Relaxed structures: amorphous SiO2/HfO2 with an oxide layer of 75% Ba and 25% Nd

Each slab has the added oxide between SiO2 below and HfO2 above. Learned potentials melted, quenched and relaxed it. DFT then relaxed only its middle, for up to 12 steps.

A slab (Ba6Hf24Nd2O105Si24), relaxed in r2SCAN:
161
Lattice="10.5 0 0 0 10.5 0 0 0 30" pbc="T T F"
O 7.79 6.24 5.441
O 10.41 6.859 5.431
O 4.939 6.402 5.492
O 6.233 4.165 5.666
O 9.533 4.225 5.771
O 2.525 7.428 5.816
O 0.733 9.463 5.802
O 2.498 0.951 5.981
Si 6.339 5.727 5.996
Si 9.263 5.832 6.023
O 10.414 1.648 6.087
O 7.831 2.153 6.062
O 5.089 1.95 6.225
Si 0.988 7.881 6.151
Si 1.001 0.464 6.429
Si 6.422 2.822 6.533
Si 9.294 2.764 6.497
Si 3.802 6.824 6.608
Si 3.625 1.691 6.892
O 2.949 3.075 7.379
O 3.467 5.588 7.641
O 6.349 5.993 7.603
O 9.305 6.053 7.648
O 4.55 7.909 7.573
O 0.857 7.606 7.754
O 0.977 0.293 8.034
O 1.061 4.887 7.99
O 3.947 0.714 8.126
O 9.174 3.035 8.12
O 6.599 3.22 8.12
O 7.126 8.416 8.077
Si 2.572 4.368 8.253
Si 5.906 7.375 8.308
Si 0.24 6.236 8.383
O 9.079 9.995 8.766
O 6.504 0.295 8.871
Si 7.905 3.385 9.097
Si 7.565 9.588 9.096
Si 4.976 0.52 9.314
Si 0.064 10.442 9.338
O 2.865 4.12 9.806
O 5.685 7.125 9.879
O 7.838 4.738 10.02
O 0.183 6.366 9.982
O 7.884 2.142 10.146
O 4.538 9.685 10.11
O 10.371 1.235 10.325
O 4.853 1.779 10.315
O 0.81 9.37 10.293
O 7.49 8.883 10.601
Si 9.248 2.135 11.019
Si 6.56 7.614 11.139
O 9.634 3.656 11.283
Si 3.033 4.428 11.396
Si 8.382 4.945 11.595
Si 0.478 6.19 11.567
Si 4.307 9.396 11.666
O 4.201 5.369 11.848
Si 1.294 9.095 11.847
Si 4.553 1.881 11.889
O 1.598 5.068 11.893
O 7.262 6.375 11.882
O 2.899 8.735 11.902
O 3.326 2.916 12.121
O 5.519 8.405 12.215
O 9.587 5.819 12.307
O 0.746 7.62 12.261
O 4.386 0.338 12.47
O 8.655 1.581 12.47
O 5.902 2.381 12.633
O 7.703 4.098 12.899
O 0.966 10.263 12.853
Si 7.445 2.5 13.162
Ba 5.31 5.103 13.927
Nd 10.438 1.104 14.396
Ba 6.577 9.918 14.447
O 7.46 1.989 14.646
O 9.024 9.902 14.762
Ba 9.785 5.722 15.244
O 10.093 3.214 15.521
O 1.882 1.683 15.805
O 4.409 3.506 16.103
O 4.941 0.394 16.205
O 7.645 8.044 16.188
O 5.114 6.239 16.319
Ba 3.334 8.722 16.504
O 2.43 6.203 16.577
Hf 9.323 9.303 16.626
O 0.192 7.893 16.692
O 10.141 0.713 16.828
Hf 3.6 1.715 16.839
Ba 7.097 2.805 16.925
Hf 0.415 2.589 17.16
O 7.928 5.292 17.226
Hf 3.795 4.949 17.334
Hf 6.633 6.934 17.482
O 0.093 4.945 17.706
O 2.36 3.206 17.947
O 2.804 0.322 18.112
Hf 1.134 6.671 18.135
O 5.325 8.31 18.241
O 9.171 3.019 18.43
O 8.448 9.533 18.397
O 4.979 2.088 18.606
O 5.372 4.918 18.695
O 2.108 8.33 18.857
Hf 8.942 5.212 19.019
O 2.468 5.452 19.122
O 7.64 6.863 19.312
Nd 5.751 10.351 19.272
O 10.129 6.831 19.515
O 0.776 1.748 19.691
Hf 1.95 10.124 19.731
O 7.253 1.704 19.919
Hf 1.909 3.578 19.934
Hf 5.689 3.333 19.983
Hf 8.871 8.451 20.017
Hf 9.154 2.27 20.232
Ba 4.197 7.069 20.256
O 7.595 4.188 20.406
O 0.036 4.166 20.511
O 0.094 9.595 20.52
O 3.808 3.879 20.633
O 3.759 9.834 20.558
O 7.25 9.422 20.682
O 2.017 2.967 22.2
O 5.515 2.966 22.2
O 9.016 2.966 22.201
O 2.014 8.217 22.201
O 5.517 8.217 22.203
O 9.016 8.217 22.203
O 2.017 0.242 22.396
O 5.519 0.241 22.396
O 9.016 0.241 22.401
O 2.02 5.492 22.393
O 5.516 5.491 22.397
O 9.017 5.49 22.4
Hf 0.268 4.378 22.684
Hf 3.767 4.377 22.685
Hf 7.266 4.378 22.685
Hf 0.267 9.627 22.688
Hf 3.767 9.629 22.685
Hf 7.266 9.627 22.69
Hf 2.018 1.714 23.783
Hf 5.518 1.712 23.784
Hf 9.017 1.713 23.785
Hf 2.018 6.962 23.784
Hf 5.516 6.962 23.786
Hf 9.018 6.962 23.786
O 0.268 0.565 24.21
O 3.768 0.566 24.21
O 7.266 0.565 24.215
O 0.268 3.004 24.154
O 3.767 3.006 24.157
O 7.263 3.005 24.156
O 0.27 5.813 24.209
O 3.768 5.815 24.212
O 7.265 5.816 24.21
O 0.267 8.252 24.158
O 3.763 8.256 24.155
O 7.266 8.255 24.161

A slab (Ba6Hf24Nd2O105Si24), relaxed in r2SCAN:
161
Lattice="10.5 0 0 0 10.5 0 0 0 30" pbc="T T F"
O 7.074 5.351 5.416
O 8.519 3.264 5.487
O 4.987 6.878 5.576
O 9.658 9.838 5.608
O 0.181 1.954 5.755
O 0.359 4.674 5.768
O 2.232 6.563 5.846
O 10.15 7.222 5.779
O 5.812 2.971 5.854
O 3.707 4.437 5.891
O 7.643 7.976 5.857
Si 7.146 3.866 6.085
Si 6.57 6.749 6.066
Si 9.993 3.36 6.179
Si 3.713 6.039 6.239
Si 0.732 6.16 6.348
Si 9.18 8.419 6.283
Si 0.029 0.477 6.407
O 3.584 1.677 6.499
Si 4.358 3.107 6.588
O 1.559 10.446 6.615
Si 2.772 0.63 7.458
O 7.267 3.893 7.709
O 6.54 6.491 7.655
O 9.819 3.483 7.79
O 3.912 6.239 7.843
O 9.779 0.637 7.852
O 9.44 8.628 7.902
O 0.684 6.24 7.978
O 3.672 9.899 8.059
O 4.418 3.445 8.158
O 2.139 1.494 8.686
Si 8.556 4.02 8.664
Si 5.299 6.483 8.667
Si 9.726 9.904 8.928
O 8.817 5.601 8.987
Si 10.374 6.097 9.339
O 5.146 7.977 9.257
Si 3.846 8.949 9.362
Si 4.761 3.83 9.723
O 2.492 8.096 9.656
O 5.541 5.335 9.753
O 0.697 9.949 9.781
O 8.541 9.942 9.982
Si 1.413 1.16 10.11
O 10.472 1.868 10.109
O 8.382 3.282 10.081
O 10.444 7.529 10.126
O 5.687 2.8 10.443
O 0.413 5.004 10.389
O 3.41 4.153 10.621
Si 1.223 8.467 10.612
O 4.11 9.887 10.621
Si 9.336 2.435 11.092
O 2.153 1.209 11.458
Ba 7.756 6.72 11.49
Si 8.064 10.218 11.545
O 6.448 10.437 11.475
O 8.586 1.238 11.868
Si 5.059 9.68 11.915
Si 0.193 4.84 12.027
O 5.418 8.114 12.108
O 1.446 8.641 12.135
O 9.93 3.406 12.225
Si 3.257 4.58 12.196
O 3.797 6.114 12.4
O 8.448 9.016 12.478
Nd 5.469 2.068 12.587
O 1.686 4.683 12.631
O 9.887 6.018 12.698
O 4.475 0 13.137
Si 4.95 6.959 13.18
O 3.986 3.649 13.26
O 6.254 6.171 13.627
Ba 1.907 0.197 13.849
O 6.681 2.391 14.323
O 4.149 7.715 14.375
Ba 1.496 6.944 14.48
Ba 8.466 7.809 15.079
O 0.333 9.039 15.231
O 6.186 9.222 15.347
Si 4.756 8.588 15.671
Ba 5.313 4.345 15.802
O 8.97 0.52 16.043
Nd 6.696 0.982 15.999
O 10.263 5.776 15.956
O 3.515 9.583 16.086
O 4.42 1.923 16.379
O 1.361 1.029 16.5
Ba 9.78 3.155 16.699
O 4.814 7.498 16.867
Hf 10.45 10.056 16.87
O 7.195 2.992 17.05
Hf 3.204 0.831 17.377
O 1.99 7.083 17.386
O 9.603 8.154 17.603
Hf 0.225 6.23 17.8
Hf 3.429 8.197 18.173
O 1.211 4.403 18.322
O 8.914 5.069 18.366
O 4.669 10.067 18.396
O 5.45 4.821 18.521
O 1.891 9.701 18.477
O 9.307 0.002 18.701
Hf 6.847 3.394 18.925
O 2.696 1.763 19.181
O 5.753 1.906 19.586
O 8.561 2.677 19.624
Hf 9.108 8.532 19.56
O 4.165 7.293 19.73
O 10.328 6.97 19.804
Hf 1.695 3.563 19.99
O 7.718 7.232 19.999
Hf 5.432 0.126 20.19
Hf 1.792 0.206 20.253
Hf 5.048 5.645 20.251
Hf 8.88 5.552 20.271
Hf 9.137 1.036 20.389
O 0.51 1.816 20.405
O 7.329 10.018 20.609
O 3.505 4.42 20.698
O 6.977 4.642 20.715
O 0.091 4.43 20.835
O 0.002 9.71 20.789
O 3.586 9.966 20.828
O 1.848 0.517 22.431
O 5.353 0.514 22.43
O 8.851 0.517 22.434
O 1.847 5.768 22.432
O 5.353 5.765 22.427
O 8.854 5.766 22.428
O 1.851 3.239 22.627
O 5.351 3.237 22.62
O 8.852 3.237 22.629
O 1.85 8.49 22.629
O 5.352 8.486 22.623
O 8.85 8.489 22.624
Hf 0.102 4.354 22.916
Hf 3.601 4.353 22.912
Hf 7.102 4.352 22.91
Hf 0.099 9.604 22.916
Hf 3.602 9.602 22.913
Hf 7.101 9.604 22.914
Hf 1.851 1.766 24.016
Hf 5.351 1.767 24.013
Hf 8.85 1.766 24.02
Hf 1.85 7.016 24.017
Hf 5.352 7.015 24.013
Hf 8.85 7.015 24.014
O 0.101 0.472 24.391
O 3.6 0.47 24.385
O 7.101 0.471 24.39
O 0.101 2.914 24.443
O 3.602 2.912 24.439
O 7.097 2.914 24.441
O 0.099 5.721 24.39
O 3.603 5.719 24.386
O 7.102 5.721 24.383
O 0.098 8.164 24.441
O 3.602 8.161 24.44
O 7.1 8.163 24.441

A slab (Ba6Hf24Nd2O105Si24), relaxed in r2SCAN:
161
Lattice="10.5 0 0 0 10.5 0 0 0 30" pbc="T T F"
O 1.726 0.815 5.437
O 8.563 4.352 5.491
O 4.494 1.259 5.636
O 8.873 7.211 5.57
O 9.904 9.843 5.558
O 7.326 1.817 5.761
O 9.898 2.016 5.795
O 2.766 3.223 5.818
O 5.592 3.574 6.042
Si 0.227 0.651 6.099
Si 2.967 1.622 6.129
Si 8.208 5.837 6.146
O 6.58 5.995 6.099
Si 8.563 2.838 6.176
Si 5.797 2.002 6.304
O 1.761 5.754 6.323
Si 9.53 8.482 6.386
Si 2.728 4.519 6.772
Si 5.654 4.928 6.907
O 0.451 7.987 6.94
O 4.114 5.325 7.033
Si 1.43 6.865 7.474
O 8.553 8.902 7.599
O 0.432 0.506 7.715
O 2.876 1.287 7.723
O 8.64 5.703 7.717
O 8.455 3.114 7.79
O 5.712 1.647 7.875
O 2.737 7.598 8.104
O 2.188 3.916 8.187
O 4.311 9.819 8.329
O 6.353 4.644 8.354
Si 7.969 4.474 8.564
O 5.32 7.292 8.6
Si 1.719 0.686 8.698
O 0.811 6.047 8.726
Si 4.096 8.252 8.736
Si 5.376 0.436 8.944
O 6.681 10.021 9.017
Si 8.082 9.222 9.096
Si 1.262 4.569 9.324
O 1.794 9.792 9.508
O 10.393 3.802 9.696
O 1.647 1.801 9.869
O 9.177 10.254 9.905
O 8.02 7.915 10.02
O 8.095 4.577 10.169
O 5.038 0.994 10.412
O 3.765 8.366 10.412
O 1.981 4.834 10.725
Ba 5.873 6.35 10.719
Si 9.294 3.697 10.927
Si 2.443 9.171 10.879
O 8.738 2.179 10.961
Ba 10.029 6.911 11.022
Si 9.268 0.673 11.223
Si 1.772 1.4 11.414
O 1.413 8.336 11.731
O 2.722 0.097 11.757
O 0.289 0.918 11.874
O 4.272 4.632 11.956
Si 2.729 4.282 12.079
O 2.544 2.576 12.191
O 9.706 4.487 12.22
O 8.497 10.435 12.441
Nd 4.914 1.049 12.686
O 2.055 4.816 13.419
O 4.484 9.48 13.617
O 8.139 2.055 13.893
Si 8.221 0.417 14.01
O 5.649 2.847 13.998
Ba 1.032 9.506 14.035
O 6.729 10.296 14.316
Ba 4.393 5.276 14.483
Si 7.081 3.025 14.741
O 6.173 7.552 14.727
Si 5.613 9.066 14.708
Ba 10.386 4.894 14.771
O 7.553 4.566 14.93
O 9.349 10.45 15.014
O 0.681 7.27 15.242
O 4.085 1.201 16.12
O 2.499 9.335 16.076
O 7.099 2.32 16.216
O 5.088 9.299 16.253
O 2.966 5.962 16.594
Nd 6.706 6.116 16.69
Si 3.767 10.2 16.665
Hf 1.798 7.502 16.787
O 5.049 4.368 16.922
Hf 5.39 2.266 17.322
Ba 8.821 0.738 17.551
O 8.441 6.376 17.924
O 0.618 7.078 18.232
O 3.384 10.288 18.214
Hf 3.46 4.853 18.313
O 6.093 0.654 18.354
O 1.652 3.994 18.424
O 4.01 2.854 18.7
O 6.044 6.76 18.845
O 6.677 3.295 18.944
O 0.688 10.332 19.121
O 3.064 6.783 19.264
O 9.662 2.363 19.54
Hf 8.095 6.652 19.811
O 8.268 10.223 19.771
Hf 2.78 10.401 20.042
Hf 0.821 3.379 20.089
O 9.581 4.961 20.103
Hf 1.056 6.836 20.112
O 4.435 4.901 20.219
Hf 6.147 10.308 20.178
Hf 8.166 3.419 20.26
O 9.675 7.855 20.306
O 4.413 9.025 20.294
Hf 5.137 2.997 20.371
Hf 4.876 7.035 20.368
Hf 10.019 9.806 20.513
O 4.428 1.101 20.56
O 1.777 1.668 20.794
O 6.853 8.283 20.789
O 1.691 8.673 20.849
O 6.955 1.75 20.907
O 1.672 5.058 20.887
O 7.113 5.12 20.873
O 0.404 3.307 22.457
O 5.654 3.307 22.463
O 0.402 6.809 22.458
O 5.652 6.81 22.463
O 0.402 10.307 22.458
O 5.651 10.308 22.464
O 2.933 3.308 22.657
O 8.181 3.309 22.66
O 2.931 6.808 22.657
O 8.179 6.811 22.661
O 2.93 10.308 22.657
O 8.179 10.309 22.661
Hf 1.819 1.558 22.941
Hf 7.068 1.559 22.949
Hf 1.82 5.056 22.942
Hf 7.07 5.059 22.947
Hf 1.818 8.558 22.942
Hf 7.066 8.559 22.95
Hf 4.405 3.307 24.047
Hf 9.657 3.308 24.045
Hf 4.402 6.807 24.047
Hf 9.655 6.809 24.044
Hf 4.402 10.308 24.048
Hf 9.655 10.308 24.045
O 0.45 1.559 24.413
O 5.699 1.558 24.42
O 0.451 5.056 24.412
O 5.699 5.057 24.417
O 0.45 8.559 24.415
O 5.698 8.558 24.422
O 3.257 1.559 24.47
O 8.51 1.559 24.473
O 3.259 5.058 24.471
O 8.511 5.061 24.472
O 3.257 8.558 24.469
O 8.51 8.56 24.474

A slab (Ba6Hf24Nd2O105Si24), relaxed in r2SCAN:
161
Lattice="10.5 0 0 0 10.5 0 0 0 29" pbc="T T F"
O 9.453 1.031 5.097
O 2.692 1.472 5.109
O 0.976 9.902 5.089
O 3.265 4.152 5.332
O 9.105 8.671 5.295
O 3.424 9.337 5.282
O 4.354 6.725 5.355
O 8.498 3.562 5.478
Si 9.963 10.041 5.608
O 0.69 3.065 5.727
Si 2.359 10.477 5.704
O 5.934 4.643 5.767
O 8.193 6.123 5.822
Si 9.647 2.476 5.892
Si 2.338 2.895 5.859
Si 4.397 5.188 5.97
Si 4.208 8.184 6.102
Si 7.524 4.675 6.207
Si 8.807 7.499 6.428
O 5.645 8.907 6.38
O 9.979 10.101 7.23
O 2.252 0.192 7.336
O 10.143 7.243 7.292
O 2.799 2.696 7.416
O 9.347 2.107 7.455
O 3.961 5.355 7.538
O 3.351 7.867 7.455
O 7.769 8.031 7.535
O 7.481 0.161 7.582
Si 6.704 9.219 7.565
O 7.533 4.379 7.793
Si 9.003 0.622 8.012
Si 2.952 1.328 8.28
Si 3.072 6.487 8.29
O 1.5 6.109 8.424
O 4.458 0.77 8.544
Si 0.334 7.289 8.777
O 6.159 9.211 9.074
Ba 0.68 3.629 9.337
Si 6.823 4.877 9.296
O 6.188 6.464 9.334
O 1.019 8.579 9.281
O 9.192 0.782 9.567
O 2.215 1.512 9.661
Si 5.021 10.235 9.663
O 3.65 6.542 9.794
O 5.691 3.925 9.916
O 9.872 6.579 9.906
Si 5.006 7.388 10.126
O 4.173 8.937 10.174
O 8.175 4.769 10.257
O 5.544 0.711 10.832
Si 9.02 5.893 11.11
Si 9.395 0.914 11.195
O 10.448 2.2 11.34
Ba 1.775 9.696 11.366
O 7.947 1.464 11.739
O 2.208 3.638 11.659
O 5.339 7.328 11.682
Nd 4.577 3.476 11.839
O 9.919 10.098 11.816
O 7.892 6.739 11.895
Si 6.562 0.748 12.12
O 10.118 5.343 12.181
Si 1.175 2.622 12.399
Si 6.436 6.567 12.605
O 6.767 9.738 12.616
O 1.923 1.334 12.949
O 5.867 5.094 12.898
O 5.745 1.716 13.136
O 0.329 3.3 13.637
Si 10.433 4.909 13.788
O 6.497 7.493 13.965
Si 7.152 9.015 14.031
O 8.726 8.87 14.237
O 1.197 5.52 14.611
O 3.542 10.38 14.599
O 9.109 5.082 14.673
O 0.185 0.199 14.763
O 3.421 2.614 14.889
Hf 1.968 1.056 15.087
Hf 5.023 1.204 15.071
O 6.445 9.911 15.174
Ba 2.71 7.853 15.372
Si 9.775 9.497 15.365
O 0.216 8.255 15.745
Ba 6.277 5.228 15.751
Ba 9.101 2.398 16.036
O 5.947 2.693 16.051
O 3.758 5.678 16.119
Hf 2.526 4.178 16.174
O 1.209 2.438 16.458
O 8.825 10.198 16.462
Nd 9.775 6.323 16.654
O 2.459 0.225 16.982
O 5.146 0.452 16.983
O 8.267 4.63 17.234
O 7.784 7.856 17.4
Hf 6.98 9.869 17.353
O 1.059 4.983 17.508
O 3.45 3.223 17.631
O 7.387 1.362 17.88
O 2.811 8.134 17.978
Hf 5.451 2.461 18.099
O 5.862 4.421 18.311
Hf 3.863 9.956 18.327
Hf 1.895 1.723 18.371
O 5.501 8.867 18.424
O 10.465 1.115 18.601
O 10.187 8.404 18.587
O 4.023 1.304 19.07
O 9.453 6.035 19.143
Hf 7.772 4.625 19.154
Ba 4.391 6.232 19.219
O 9.458 3.372 19.34
Hf 8.382 7.911 19.306
Hf 1.41 8.273 19.333
Hf 8.717 1.39 19.436
Hf 0.508 4.693 19.43
O 7.843 9.898 19.506
O 1.672 3.104 19.847
O 2.126 10.068 19.77
O 7.032 2.789 19.887
O 1.705 6.362 19.933
O 7.033 6.447 19.906
O 3.248 1.207 21.537
O 8.499 1.206 21.538
O 3.248 4.7 21.535
O 8.497 4.702 21.539
O 3.246 8.205 21.532
O 8.496 8.204 21.537
O 0.72 1.209 21.733
O 5.97 1.201 21.726
O 0.718 4.704 21.73
O 5.97 4.698 21.731
O 0.718 8.205 21.733
O 5.968 8.2 21.729
Hf 1.838 2.957 22.021
Hf 7.088 2.951 22.019
Hf 1.833 6.454 22.016
Hf 7.084 6.45 22.02
Hf 1.834 9.957 22.019
Hf 7.085 9.952 22.019
Hf 4.502 1.2 23.12
Hf 9.751 1.206 23.124
Hf 4.499 4.698 23.12
Hf 9.75 4.703 23.123
Hf 4.497 8.2 23.117
Hf 9.747 8.203 23.122
O 5.649 2.947 23.545
O 0.399 2.957 23.549
O 3.207 2.955 23.496
O 8.456 2.954 23.496
O 5.644 6.448 23.544
O 0.395 6.453 23.545
O 3.203 6.455 23.488
O 8.452 6.457 23.495
O 0.396 9.956 23.544
O 3.204 9.951 23.492
O 5.646 9.95 23.541
O 8.454 9.954 23.494

A slab (Ba6Hf24Nd2O105Si24), relaxed in r2SCAN:
161
Lattice="10.5 0 0 0 10.5 0 0 0 30" pbc="T T F"
O 9.097 1.572 5.424
O 8.231 4.339 5.513
O 7.171 6.848 5.514
O 8.261 9.441 5.57
O 0.413 10.182 5.814
Si 9.341 0.075 6.075
Si 8.939 3.014 6.216
O 5.529 4.785 6.185
Si 7.1 5.345 6.195
Si 7.196 8.347 6.202
O 5.653 8.899 6.22
O 3.192 10.084 6.165
O 5.599 0.946 6.399
O 2.897 3.779 6.638
O 10.487 3.394 6.727
Si 4.717 10.113 6.785
Si 1.708 10.411 6.797
O 1.726 1.472 7.236
O 7.702 2.66 7.24
Si 4.393 4.19 7.243
Si 1.526 3.075 7.301
Si 6.295 1.896 7.537
O 9.164 0.213 7.693
O 7.702 8.119 7.732
O 7.541 5.536 7.754
O 5.116 2.912 7.939
O 1.435 9.415 8.053
O 4.487 10.1 8.394
O 4.138 5.215 8.476
O 6.744 0.899 8.728
Si 7.386 6.855 8.698
O 1.603 3.578 8.834
O 0.966 6.793 8.787
Si 1.759 8.074 8.864
Si 8.28 0.438 9.014
O 5.848 6.997 9.197
O 3.144 8.328 9.632
Si 4.927 5.744 9.802
Si 4.008 9.678 9.845
O 8.411 6.819 9.922
O 7.933 9.569 9.864
O 8.968 1.368 10.159
Si 2.006 3.374 10.392
O 3.117 0.321 10.512
O 6.043 4.851 10.615
O 3.561 3.216 10.665
O 5.286 9.489 10.832
O 3.865 6.196 10.915
O 1.208 2.026 10.965
Si 6.884 9.564 11.085
O 1.515 4.737 11.165
O 0.858 9.815 11.373
Si 1.833 0.628 11.509
O 7.572 3.051 11.547
Si 8.4 7.122 11.499
Si 8.33 1.635 11.636
Si 2.478 5.888 11.788
O 1.753 7.351 11.769
O 7.126 0.48 11.889
Si 6.943 4.491 11.945
O 7.19 8.199 11.918
O 9.723 7.826 11.989
O 7.959 5.741 12.214
Si 0.69 8.444 12.287
Ba 4.701 2.117 12.379
O 9.277 1.533 12.914
O 2.492 0.784 12.968
O 3.013 5.545 13.244
O 6.069 4.286 13.281
Ba 5.186 6.852 13.553
O 0.879 8.83 13.818
O 9.274 3.914 13.95
Si 9.356 2.322 14.382
O 0.073 6.148 14.396
Si 9.447 5.176 15.026
O 0.241 1.846 15.082
Ba 2.082 4.136 15.149
Nd 2.102 0.14 15.188
O 8.02 2.08 15.297
O 7.976 5.899 15.293
O 3.06 8.381 15.372
Hf 0.891 7.611 15.553
O 3.535 1.996 15.712
Nd 6.519 4.123 15.826
O 4.637 5.411 15.795
Ba 6.537 0.062 16.021
O 5.927 7.864 15.995
O 9.956 4.385 16.344
O 0.516 9.477 16.349
O 2.046 6.294 16.571
Hf 3.91 7.079 16.626
O 9.788 7.241 16.754
Hf 7.656 7.315 16.994
O 8.281 9.217 17.034
O 4.085 0.002 17.483
Hf 3.869 2.051 17.71
Ba 10.215 2.133 17.674
O 5.627 2.991 17.673
O 7.263 5.225 17.913
O 2.247 3.403 18.139
Hf 10.133 9.163 18.127
O 1.257 0.328 18.459
Ba 10.494 5.577 18.525
O 6.373 0.357 18.614
O 3.785 7.633 18.562
O 6.351 7.832 18.598
O 1.072 7.851 18.689
Hf 4.995 9.382 18.909
O 9.171 0.229 19.242
O 8.965 7.594 19.172
Hf 6.259 4.177 19.37
O 4.408 4.578 19.675
O 3.659 1.868 19.761
Hf 2.663 3.823 20.132
Hf 2.382 7.751 20.106
Hf 2.134 0.542 20.204
Hf 7.526 0.626 20.151
Hf 7.405 7.518 20.252
O 3.635 9.508 20.3
O 6.886 2.516 20.41
O 1.773 5.739 20.488
O 1.242 2.355 20.694
O 6.685 5.741 20.671
O 6.548 9.348 20.708
O 1.165 9.292 20.786
O 2.55 0.567 22.351
O 7.801 0.574 22.357
O 2.552 4.071 22.352
O 7.802 4.065 22.357
O 2.551 7.569 22.356
O 7.801 7.569 22.356
O 0.023 0.568 22.546
O 5.274 0.57 22.546
O 0.024 4.07 22.548
O 5.274 4.068 22.55
O 0.023 7.569 22.55
O 5.275 7.568 22.551
Hf 1.138 2.319 22.832
Hf 6.391 2.319 22.843
Hf 1.139 5.82 22.838
Hf 6.388 5.818 22.84
Hf 1.139 9.319 22.836
Hf 6.388 9.32 22.838
Hf 3.802 0.567 23.936
Hf 9.054 0.569 23.941
Hf 3.802 4.067 23.938
Hf 9.054 4.068 23.941
Hf 3.803 7.567 23.939
Hf 9.053 7.568 23.94
O 2.508 2.32 24.306
O 7.759 2.322 24.32
O 2.508 5.819 24.313
O 7.759 5.82 24.313
O 2.508 9.323 24.311
O 7.758 9.322 24.311
O 4.949 2.316 24.364
O 10.202 2.318 24.361
O 4.95 5.817 24.364
O 10.2 5.819 24.364
O 4.949 9.318 24.362
O 10.2 9.319 24.364

A slab (Ba6Hf24Nd2O105Si24), relaxed in r2SCAN:
161
Lattice="10.5 0 0 0 10.5 0 0 0 30" pbc="T T F"
O 8.393 4.509 5.334
O 8.244 7.063 5.324
O 7.973 9.884 5.408
O 0.347 5.81 5.545
O 7.394 2.097 5.676
O 5.726 4.216 5.809
O 3.001 4.612 5.838
Si 9.213 5.822 5.86
O 9.852 1.128 6.012
Si 7.237 3.66 6.112
Si 8.248 0.815 6.184
Si 8.273 8.459 6.165
O 0.649 3.451 6.255
Si 1.443 4.853 6.348
O 4.195 2.248 6.445
Si 4.308 3.884 6.532
O 9.821 8.393 6.602
Si 0.405 1.994 6.892
O 1.873 1.411 7.143
O 1.326 9.439 7.412
Si 3.43 1.327 7.532
O 9.158 5.789 7.487
O 7.431 8.527 7.58
O 3.8 10.243 7.637
O 7.784 0.582 7.738
O 7.485 3.846 7.725
O 1.698 5.361 7.879
Si 0.031 8.687 8.005
O 4.382 4.26 8.136
O 3.086 7.684 8.199
O 10.147 2.132 8.287
Si 2.68 9.255 8.26
Si 8.338 4.94 8.583
Si 7.905 9.722 8.619
Si 1.965 6.646 8.818
O 0.535 7.417 8.875
O 9.495 9.501 8.949
O 3.798 1.893 9.005
Si 4.399 3.305 9.493
O 7.557 5.982 9.491
O 9.367 4.202 9.623
Si 10.14 2.783 9.749
O 2.346 9.667 9.799
O 6.931 9.62 9.875
Ba 5.361 6.926 9.983
O 1.136 3.115 10.16
O 5.81 3.186 10.262
O 2.379 6.354 10.311
O 3.445 3.785 10.692
O 9.53 1.746 10.796
Si 2.225 2.859 11.324
Ba 9.967 6.689 11.255
Si 2.376 10.185 11.349
O 2.58 1.272 11.38
Si 6.72 10.112 11.44
O 5.71 0.852 11.454
Si 5.961 2.467 11.77
O 8.126 0.02 12.073
O 7.523 2.63 12.117
O 6.235 8.758 12.139
O 3.588 9.359 12.057
Si 8.732 1.551 12.209
O 1.047 9.781 12.203
O 5.868 6.254 12.395
O 1.889 3.458 12.729
O 5.027 2.954 12.957
Ba 3.616 5.252 13.181
Si 6.135 7.551 13.272
O 10.121 5.695 13.393
O 9.494 1.626 13.559
Si 3.771 9.224 13.687
Si 0.824 9.414 13.823
O 10.049 8.458 13.9
O 4.701 7.905 14.066
O 2.295 8.646 14.216
O 4.355 0.021 14.349
O 7.364 7.598 14.288
Ba 0.244 3.467 14.596
O 0.774 0.161 14.842
Hf 9.118 6.598 14.762
Nd 4.865 2.07 15.219
O 8.401 4.827 15.453
O 4.04 4.29 15.554
Ba 8.55 10.445 15.625
O 7.05 2.041 15.666
O 10.205 7.009 16.312
O 2.233 2.695 16.399
O 1.847 5.441 16.553
Si 2.891 4.19 16.698
Nd 2.935 7.837 16.685
Hf 1.303 0.735 16.786
Hf 8.034 3.401 16.764
O 2.762 10.001 16.824
O 9.844 2.169 16.89
O 10.379 9.9 17.49
O 4.696 1.335 17.744
O 6.454 3.91 17.846
O 9.389 4.531 17.986
Hf 0.22 6.042 17.975
O 3.567 4.372 18.19
O 4.446 8.215 18.353
O 7.031 0.166 18.476
O 1.657 7.692 18.578
O 1.379 1.375 18.695
Hf 4.968 2.945 18.776
Hf 5.13 10.048 18.799
Hf 10.384 2.845 18.902
O 9.529 7.169 19.085
O 1.064 4.563 19.211
Hf 10.294 8.989 19.215
O 8.564 2.397 19.43
O 3.416 10.076 19.911
Ba 7.64 5.255 19.988
O 4.163 6.24 20.146
Hf 3.104 7.97 20.15
O 3.316 2.783 20.161
Hf 7.488 0.896 20.274
Hf 2.766 4.815 20.317
O 9.069 10.102 20.348
O 5.983 2.584 20.397
Hf 2.216 1.106 20.529
O 1.095 9.701 20.616
O 5.853 9.933 20.672
O 0.595 2.376 20.8
O 1.76 6.603 20.941
O 7.041 7.062 21.666
O 9.523 8.042 21.848
O 8.981 4.123 22.017
O 3.779 4.509 22.131
O 6.41 1.128 22.24
O 6.307 4.575 22.249
Hf 10.204 10.039 22.205
O 3.796 1.13 22.29
O 9.117 1.232 22.268
O 3.846 7.979 22.255
O 1.025 4.602 22.473
Hf 0.355 6.598 22.456
Hf 5.287 2.856 22.626
Hf 10.454 2.8 22.733
Hf 5.393 6.389 22.656
O 1.097 0.943 22.798
O 1.118 8.547 23.003
Hf 5.193 10.069 22.969
Hf 7.968 7.811 23.328
O 5.992 8.338 23.458
Hf 7.879 4.503 23.651
O 9.271 6.235 23.664
Hf 7.747 1.189 23.804
Hf 2.573 4.605 23.776
O 8.707 9.71 23.767
Hf 2.672 1.325 23.937
Hf 2.813 7.952 23.913
O 6.64 2.942 24.134
O 3.919 2.926 24.166
O 3.998 6.217 24.175
O 6.841 6.177 24.154
O 1.543 6.361 24.217
O 1.442 2.935 24.338
O 9.116 2.859 24.286
O 3.374 9.907 24.361
O 6.13 0.246 24.544
